Relaxed structures: amorphous Zr72Sc22Al6 oxide

A learned potential made each cell by melting and quenching, and DFT then relaxed it at 0 K.

A cell of the glass, with its volume free (Al2O65Sc8Zr25), relaxed in r2SCAN+rVV10:
100
Lattice="10.5192 0 0 0 10.5192 0 0 0 10.5192" pbc="T T T"
O 6.737 2.26 0.13
O 8.841 5.209 0.102
Zr 5.204 6.647 0.09
O 0.915 5.454 0.27
O 9.593 7.967 0.265
O 1.55 8.685 0.356
O 6.266 4.813 0.563
O 3.315 0.551 0.7
Sc 7.727 8.506 0.957
Sc 4.803 9.737 1.224
O 1.057 3.061 1.309
Zr 2.577 4.791 1.368
O 10.463 0.368 1.511
O 9.066 3.081 1.547
Sc 10.178 6.538 1.568
O 5.913 8.016 1.608
O 3.898 2.965 1.689
Sc 1.808 1.269 1.77
Zr 7.779 1.359 1.78
O 4.19 5.963 1.808
Zr 7.667 4.763 1.975
Al 2.102 8.521 2.04
O 8.144 6.865 2.134
O 5.749 0.824 2.151
O 1.645 6.816 2.304
O 8.1 9.904 2.337
O 3.726 8.784 2.572
O 6.956 3.011 2.817
O 1.55 9.88 3.125
Zr 10.322 3.218 3.218
O 9.52 5.139 3.191
Sc 4.854 7.21 3.234
Zr 5.106 2.403 3.348
O 1.589 4.535 3.339
O 10.187 7.855 3.292
Zr 9.898 9.917 3.35
O 6.386 5.628 3.421
O 9.079 1.444 3.584
O 1.503 1.955 3.736
O 4.151 4.165 4.112
Zr 8.146 6.917 4.255
Zr 1.165 6.509 4.361
O 3.183 6.894 4.497
O 6.223 7.916 4.728
O 3.889 1.526 4.78
O 8.54 8.939 4.902
Zr 2.531 3.39 4.984
Al 5.791 4.865 4.96
Zr 2.205 0.067 5.081
O 6.754 0.662 5.122
O 6.052 3.142 5.217
O 10.508 10.463 5.289
O 9.705 3.257 5.389
O 7.453 5.529 5.605
O 9.873 6.667 5.607
Zr 8.576 1.501 5.696
O 1.421 8.305 5.688
O 1.3 4.921 5.772
O 3.756 9.681 5.987
Zr 6.782 9.377 6.069
O 4.917 5.756 6.248
O 1.705 1.571 6.334
Zr 3.517 7.593 6.366
Zr 10.013 8.745 6.441
Zr 5.315 1.976 6.649
O 3.537 3.285 6.849
Zr 10.041 4.791 6.812
O 8.59 10.509 7.122
O 7.442 2.319 7.163
Sc 6.569 6.451 7.208
O 8.085 7.922 7.239
O 5.358 8.178 7.349
O 5.976 0.171 7.526
O 2.73 6.193 7.611
O 8.257 5.299 8.051
O 2.638 8.637 8.145
Zr 1.959 2.183 8.223
O 0.487 3.651 8.224
Sc 3.941 4.72 8.236
O 0.17 6.297 8.26
O 3.689 1.049 8.465
O 10.32 8.79 8.467
Zr 4.386 9.657 8.539
O 5.539 2.924 8.592
O 5.676 5.549 8.786
Zr 7.459 1.002 8.897
Zr 8.934 7.091 9.018
Zr 1.836 7.081 9.211
O 8.732 2.675 9.309
Zr 7.184 4.063 9.389
O 0.86 1.093 9.491
O 3.065 3.325 9.657
O 7.089 7.459 9.811
O 5.682 0.119 9.983
O 3.318 5.874 10.027
O 4.289 8.423 10.16
Zr 0.022 9.954 10.173
Sc 10.267 3.666 10.289
O 8.459 10.395 10.251
Zr 4.565 2.003 10.378

A cell of the glass, with its volume free (Al2O65Sc8Zr25), relaxed in r2SCAN+rVV10:
100
Lattice="10.7231 0 0 0 10.7231 0 0 0 10.7231" pbc="T T T"
O 4.891 3.205 0.137
Zr 0.237 3.498 0.137
Zr 7.967 7.798 0.526
O 3.872 5.775 0.573
O 3.356 9.088 0.639
Sc 4.989 10.216 0.59
O 6.548 0.915 0.668
Al 5.366 4.855 0.673
O 0.473 10.528 0.652
O 9.914 7.58 0.785
Zr 3.164 2.477 1.192
O 1.172 2.363 1.586
O 9.877 4.267 1.622
O 9.052 1.407 1.729
Sc 2.992 7.244 1.771
O 8.288 9.479 1.777
O 3.842 0.803 1.918
Zr 8.027 3.36 2.022
O 6.297 4.526 2.122
O 7.382 7.097 2.314
Zr 7.192 0.249 2.538
O 5.497 9.815 2.627
Zr 0.283 0.595 2.657
O 3.707 3.551 2.853
O 1.674 6.144 2.953
O 4.341 6.333 3.202
O 6.869 2.124 3.324
O 2.58 8.66 3.268
O 10.587 9.471 3.296
O 10.018 6.827 3.426
Sc 10.492 4.925 3.535
Sc 6.284 6.046 3.61
Zr 8.641 8.302 3.58
O 8.448 4.36 3.747
Zr 3.776 10.232 3.768
O 1.973 0.702 3.917
Zr 5.075 2.792 4.131
O 10.273 1.697 4.183
Zr 0.877 7.892 4.188
Zr 2.966 5.236 4.34
O 7.866 10.17 4.287
O 1.336 3.816 4.426
O 4.615 1.05 4.937
O 7.376 7.211 4.875
O 6.135 4.315 5.121
Zr 1.125 2.004 5.345
O 9.759 8.336 5.408
O 3.792 3.661 5.548
O 9.965 5.141 5.588
O 1.68 6.331 5.603
O 4.074 9.325 5.663
Zr 8.154 4.262 5.816
O 4.228 6.27 5.898
Sc 8.1 0.375 5.97
O 1.526 8.861 5.976
O 8.219 2.357 6.297
O 10.297 0.62 6.678
Sc 8.081 7.478 6.715
Zr 3.123 7.788 6.848
O 6.345 0.111 6.911
O 2.415 1.081 6.851
Zr 4.878 4.704 6.991
Zr 10.598 9.328 7.001
Zr 4.316 0.14 7.094
O 7.21 5.62 7.126
O 0.785 3.112 7.22
Zr 0.457 5.357 7.177
O 8.503 9.496 7.224
O 10.017 7.077 7.596
Sc 9.619 2.175 7.874
O 9.257 4.179 7.888
O 2.989 4.435 7.946
O 4.474 2.142 7.998
O 6.469 8.026 7.966
O 1.729 6.839 8.12
O 3.314 9.36 8.243
Zr 2.536 2.46 8.375
O 6.177 3.832 8.452
O 4.276 6.54 8.533
Zr 7.046 9.852 8.699
O 7.999 1.161 8.962
O 0.47 9.206 8.959
Zr 7.805 4.909 9.101
O 5.317 0.173 9.284
Al 5.622 7.29 9.33
O 0.41 5.181 9.508
Zr 6.13 2.086 9.573
Zr 2.648 5.693 9.642
O 8.585 6.664 9.602
O 10.453 1.964 9.727
Zr 10.63 7.285 9.71
O 8.585 9.417 9.934
O 2.705 1.062 9.989
Zr 2.017 9.886 10.134
O 2.238 3.664 10.321
O 6.302 5.961 10.33
O 6.062 8.624 10.43
O 7.783 3.497 10.611
Sc 9.329 0.388 10.662
O 1.766 7.234 10.714

A cell of the glass, with its volume free (Al2O67Sc8Zr26), relaxed in r2SCAN+rVV10:
103
Lattice="10.7325 0 0 0 10.7325 0 0 0 10.7325" pbc="T T T"
O 5.309 5.919 0.055
Zr 8.716 1.178 0.225
Zr 6.927 4.17 0.213
Al 3.942 4.79 0.317
O 4.678 0.494 0.37
O 10.494 7.088 0.535
O 2.106 10.345 0.493
O 2.216 4.752 0.668
O 8.803 4.994 0.708
O 7.596 10.057 0.696
O 4.906 3.367 0.761
Zr 0.727 3.241 0.893
Zr 0.808 8.799 1.225
O 7.102 2.153 1.312
Zr 4.6 7.498 1.327
O 2.56 7.56 1.276
O 9.757 2.39 1.836
Zr 6.209 0.24 1.877
Zr 3.09 0.415 2.1
O 1.489 1.721 2.107
O 4.115 5.566 2.093
O 6.723 4.667 2.349
Zr 9.643 6.114 2.276
O 4.5 9.544 2.253
O 0.396 4.732 2.418
O 10.177 9.865 2.364
Zr 2.17 5.783 2.648
O 5.882 7.524 2.835
O 8.295 0.719 2.946
O 4.693 1.436 2.922
Sc 4.926 3.681 2.946
O 0.629 7.39 3.035
Zr 8.116 2.956 3.06
O 8.476 7.487 3.205
O 1.841 9.984 3.18
Zr 10.63 1.014 3.275
O 2.936 3.68 3.351
O 6.489 9.988 3.71
Zr 8.558 9.528 3.763
O 8.723 4.853 3.867
Al 4.993 8.836 3.928
Zr 6.762 6.108 4.011
O 3.385 7.802 4.008
O 6.47 2.769 4.122
O 9.415 2.411 4.6
Zr 1.617 8.541 4.603
O 5.115 5.093 4.737
O 2.1 5.638 4.737
O 1.246 1.672 4.813
Sc 5.547 1.209 4.914
O 10.089 10.505 4.897
Zr 2.343 3.349 5.192
O 4.471 10.159 5.168
O 5.642 7.757 5.293
O 8.107 8.934 5.639
Sc 4.011 6.56 5.715
O 7.715 5.963 5.837
O 3.962 2.129 5.867
O 0.341 4.025 5.875
O 10.65 7.604 5.89
Zr 8.889 4.07 5.971
O 1.752 9.987 6.162
Zr 10.705 1.205 6.383
O 6.685 0.582 6.471
Zr 0.938 5.846 6.478
O 2.333 7.536 6.493
Sc 6.168 9.337 6.538
O 7.017 3.502 6.704
Sc 3.437 0.23 6.758
Zr 8.689 7.429 6.764
O 2.838 4.527 6.905
O 9.25 2.34 7.198
O 9.577 5.501 7.439
Zr 5.253 4.216 7.547
O 5.001 6.218 7.507
O 1.343 2.178 7.673
Zr 0.983 8.667 7.687
O 4.626 9.604 7.773
O 0.064 10.541 7.92
Zr 7.416 1.789 7.954
O 7.249 8.319 8.011
O 5.494 2.306 8.479
O 1.153 6.003 8.502
O 9.9 7.932 8.486
Zr 1.838 3.905 8.733
O 3.164 0.678 8.78
O 6.6 4.817 9.002
O 8.119 0.196 9.083
Sc 6.099 6.857 9.123
O 2.062 9.001 9.208
O 3.809 4.176 9.283
Zr 1.181 0.529 9.524
Zr 9.899 5.957 9.612
Sc 3.945 9.705 9.631
O 7.96 2.703 9.825
O 0.085 4.165 9.842
Zr 8.507 9.009 9.77
Sc 4.199 2.086 9.948
O 8.026 7.019 10.018
O 2.162 2.416 10.263
O 5.239 8.366 10.321
O 10.543 1.681 10.363
O 10.286 9.773 10.479

A cell of the glass, with its volume free (Al3O65Sc7Zr25), relaxed in r2SCAN+rVV10:
100
Lattice="10.5554 0 0 0 10.5554 0 0 0 10.5554" pbc="T T T"
O 6.522 3.458 0.001
O 4.167 2.438 0.075
O 3.403 4.926 0.236
O 8.619 7.266 0.299
Zr 1.592 6.58 0.372
Sc 2.225 3.239 0.474
Sc 7.479 5.528 0.728
Sc 1.173 10.253 0.677
O 3.305 7.585 0.795
O 5.584 8.306 0.928
O 7.522 1.284 1.006
O 0.665 8.326 1.013
Zr 7.096 9.751 1.026
Zr 4.586 6.156 1.501
O 9.182 9.81 1.487
Sc 5.763 2.242 1.611
O 2.955 0.151 1.82
O 5.917 4.729 2.138
O 0.6 6.064 2.144
Zr 9.543 7.818 2.111
O 0.62 0.724 2.332
Zr 9.271 1.216 2.305
O 5.675 0.187 2.361
O 1.679 3.235 2.381
O 9.002 3.227 2.378
Zr 4.096 9.147 2.548
O 8.214 6.038 2.712
O 7.596 8.554 2.744
O 3.337 5.27 2.88
O 4.151 2.362 3.044
O 5.015 7.267 3.216
Zr 2.245 1.474 3.322
O 2.436 8.44 3.263
O 6.592 2.688 3.51
Zr 1.429 4.93 3.564
Zr 8.072 4.193 3.825
Zr 4.795 4.152 3.947
Zr 6.819 7.263 4.015
O 8.765 0.482 4.112
O 10.124 8.149 4.317
Sc 5.362 1.002 4.438
O 4.555 9.674 4.518
O 10.11 4.721 4.638
O 0.819 2.271 4.727
O 6.328 5.224 4.711
Al 1.552 8.4 4.722
O 1.461 6.543 5.038
O 1.058 10.112 5.058
O 3.122 1.322 5.248
O 3.015 4.448 5.259
O 8.162 6.489 5.483
Zr 9.551 9.952 5.522
O 5.163 2.9 5.582
O 6.367 8.253 5.746
O 8.295 3.24 5.76
Zr 10.068 6.571 5.931
Al 4.561 8.62 6.009
Al 1.546 0.946 6.092
O 6.475 0.692 6.171
Zr 10.35 3.189 6.184
O 2.735 8.312 6.179
O 4.69 6.7 6.454
Sc 3.419 2.951 6.645
O 10.241 0.946 6.692
Zr 2.862 6.059 6.709
Zr 6.704 2.64 6.876
O 0.531 5.084 7.041
Zr 6.753 6.456 7.047
O 0.187 8.222 6.951
O 1.525 2.522 7.213
O 8.46 9.294 7.178
O 4.664 9.484 7.626
O 2.223 0.24 7.652
O 6.367 4.54 7.815
O 3.475 4.563 7.946
O 8.83 6.452 7.913
Zr 6.698 10.068 7.926
O 4.728 2.225 8.096
Zr 1.842 8.848 8.093
O 9.686 3.096 8.291
O 7.388 1.522 8.452
O 6.436 7.855 8.472
O 3.017 7.197 8.615
Sc 0.377 1.309 8.692
Zr 10.146 5.087 8.92
Zr 9.257 8.348 8.964
O 0.233 9.785 9.19
Zr 3.766 0.805 9.286
O 0.439 7.033 9.303
Zr 4.887 4.137 9.443
Zr 4.666 8.218 9.605
O 7.928 9.68 9.665
O 2.908 9.523 9.801
O 5.469 10.301 9.848
O 1.913 1.459 10.034
Zr 8.301 2.513 9.985
O 5.649 6.002 10.223
O 8.778 4.516 10.258
O 0.989 4.633 10.256
O 9.948 1.545 10.545

A cell of the glass, with its volume free (Al2O67Sc8Zr26), relaxed in r2SCAN+rVV10:
103
Lattice="10.77 0 0 0 10.77 0 0 0 10.77" pbc="T T T"
Zr 3.39 9.405 0.008
O 6.6 4.6 0.098
O 1.655 3.483 0.41
O 2.286 0.232 0.588
O 9.336 2.561 0.591
O 10.518 0.131 0.685
O 4.454 2.04 0.727
O 8.815 6.684 0.824
O 5.223 9.504 0.911
O 7.72 10.422 0.987
Zr 5.405 5.771 1.152
O 1.052 6.032 1.16
Zr 7.782 8.343 1.238
Sc 5.873 0.729 1.436
Zr 10.638 4.086 1.439
Zr 2.499 2.045 1.524
O 3.67 5.11 1.865
Zr 9.146 1.09 1.96
O 10.671 8.171 2.007
O 2.827 8.549 1.989
Zr 1.055 9.895 2.015
O 7.233 1.896 2.234
O 0.381 2.256 2.33
O 6.06 7.389 2.264
O 9.158 4.376 2.808
Sc 4.651 8.916 2.805
O 6.067 4.928 3.02
O 4.882 0.088 3.075
O 2.101 0.588 3.105
Zr 1.463 6.803 3.067
O 3.44 2.763 3.153
O 1.007 4.768 3.311
O 8.239 8.169 3.257
O 10.171 10.497 3.262
Sc 7.412 3.364 3.514
Al 9.986 8.525 3.774
O 9.114 2.031 4.041
Zr 4.133 4.501 3.963
O 1.149 8.832 4.097
Sc 0.503 1.527 4.201
Zr 6.839 6.671 4.164
O 10.477 6.747 4.168
Sc 3.709 1.144 4.343
O 3.148 6.435 4.254
Zr 10.185 4.788 4.613
O 5.463 8.272 4.638
O 5.692 2.702 4.681
O 7.984 4.943 4.928
O 7.465 0.302 5.512
O 0.388 3.166 5.502
O 5.449 5.61 5.517
O 9.81 8.922 5.525
O 2.039 0.84 5.595
O 3.304 3.649 5.587
Al 8.849 1.363 5.653
O 4.792 0.088 5.811
Sc 3.962 7.393 5.88
O 7.622 7.445 5.87
O 10.416 0.765 6.142
Zr 0.887 9.742 6.088
Zr 6.645 9.35 6.17
Zr 6.021 1.696 6.399
O 2.735 8.967 6.397
O 7.94 2.612 6.515
O 9.971 5.663 6.619
Zr 7.237 4.68 6.827
Zr 1.266 2.145 7.121
Zr 9.306 7.704 7.089
O 5.173 8.515 7.236
Zr 3.773 4.247 7.418
O 3.825 1.878 7.643
O 5.775 3.44 7.605
O 3.812 6.247 7.596
Zr 3.785 10.395 7.653
O 1.785 4.042 7.753
O 0.052 8.926 7.842
O 7.876 9.01 7.839
O 6.164 0.116 7.884
O 1.597 0.233 8.152
O 6.683 6.115 8.184
O 10.564 2.723 8.442
Zr 10.715 4.85 8.41
O 8.416 4.282 8.474
O 9.179 0.564 8.937
O 9.534 6.745 8.9
Zr 5.057 7.244 8.865
O 3.563 8.716 8.961
O 1.236 6.095 9.403
Zr 7.609 10.325 9.425
Zr 4.925 2.177 9.535
Sc 8.795 2.533 9.489
O 3.942 4.008 9.525
Zr 0.136 10.252 9.524
O 4.193 0.255 9.614
Zr 7.933 5.754 9.912
O 6.867 1.544 9.965
O 9.19 8.966 10.256
O 9.91 4.802 10.382
O 6.638 7.452 10.401
O 4.071 6.721 10.593
O 1.226 8.822 10.56
Sc 2.588 5.219 10.661
Zr 10.664 7.214 10.669

A cell of the glass, with its volume free (Al2O67Sc8Zr26), relaxed in r2SCAN+rVV10:
103
Lattice="10.8313 0 0 0 10.8313 0 0 0 10.8313" pbc="T T T"
O 5.4 5.641 0.115
O 8.755 9.754 0.148
O 0.682 10.495 0.098
O 9.267 1.429 0.442
Zr 1.625 8.767 0.425
Al 9.191 8.115 0.651
O 5.773 8.627 0.919
O 6.711 2.538 1.038
O 1.531 1.857 1.102
O 2.923 4.605 1.141
O 3.07 10.488 1.167
O 3.172 7.864 1.396
Zr 7.765 0.553 1.461
O 0.628 5.826 1.515
Sc 6.197 6.75 1.544
O 9.965 3.723 1.812
Zr 1.253 3.591 1.984
O 7.629 5.383 2.119
Sc 4.427 9.395 2.237
O 9.443 7.6 2.305
Zr 2.915 6.167 2.433
O 0.979 9.235 2.375
Sc 1.607 0.408 2.586
Zr 9.613 5.537 2.746
O 8.14 9.83 2.733
O 5.717 0.148 2.752
Zr 6.936 3.485 2.785
O 4.9 5.88 2.885
O 10.408 0.498 3.233
O 7.942 1.702 3.192
O 2.6 2.091 3.473
Zr 10.093 9.263 3.517
O 2.062 4.813 3.61
O 5.328 3.061 3.749
O 5.642 8.398 3.796
O 3.272 10.287 3.773
Zr 4.444 1.299 4.018
O 0.372 3.114 3.981
O 8.44 3.955 4.205
O 3.115 7.328 4.223
Zr 9.597 2.033 4.333
Zr 6.819 9.881 4.355
O 9.96 5.852 4.664
O 0.493 8.078 4.762
Zr 4.864 6.463 4.91
Zr 2.155 3.436 5.136
Zr 2.321 9.002 5.136
O 8.839 9.474 5.108
O 1.048 10.584 5.316
O 5.644 0.459 5.363
O 6.817 6.558 5.492
O 4.101 4.724 5.688
Zr 8.318 5.214 5.93
O 3.643 2.072 6.012
O 8.902 1.228 6.093
Zr 0.385 6.623 6.236
O 1.273 4.845 6.342
O 0.988 2.325 6.532
O 6.874 3.787 6.519
O 6.788 9.547 6.51
O 4.607 7.401 6.722
O 9.334 7.007 6.812
O 3.272 10.05 6.809
O 1.881 7.849 6.922
Zr 4.882 3.429 7.035
Zr 1.588 0.488 7.095
O 9.488 4.037 7.072
Zr 8.854 10.025 7.055
Sc 6.565 7.682 7.254
Sc 5.181 10.765 7.31
Zr 8.193 2.454 7.664
O 6.119 1.758 7.809
O 10.728 10.261 7.857
Zr 0.761 3.772 8.141
O 7.392 6.032 8.189
O 2.86 3.805 8.305
Zr 3.356 8.053 8.317
O 8.17 8.621 8.486
O 8.324 0.474 8.561
O 0.241 5.885 8.567
O 5.384 8.864 8.673
Sc 9.193 6.846 8.806
O 10.019 2.432 8.897
O 1.355 1.314 8.99
O 5.334 4.055 8.969
O 4.298 0.686 9.071
O 2.969 6.539 9.544
O 7.644 3.199 9.569
O 2.566 9.422 9.561
Zr 10.191 0.475 9.697
Sc 7.018 5.115 9.877
Zr 5.755 2.015 9.952
Zr 3.64 4.643 10.063
Zr 6.816 9.162 10.113
O 0.772 4.067 10.329
O 9.221 5.328 10.337
Zr 2.732 0.872 10.401
Al 0.207 5.771 10.495
O 10.666 7.638 10.549
O 6.451 0.23 10.713
O 3.98 2.554 10.735
Sc 9.481 3.33 10.679
O 7.748 7.321 10.774
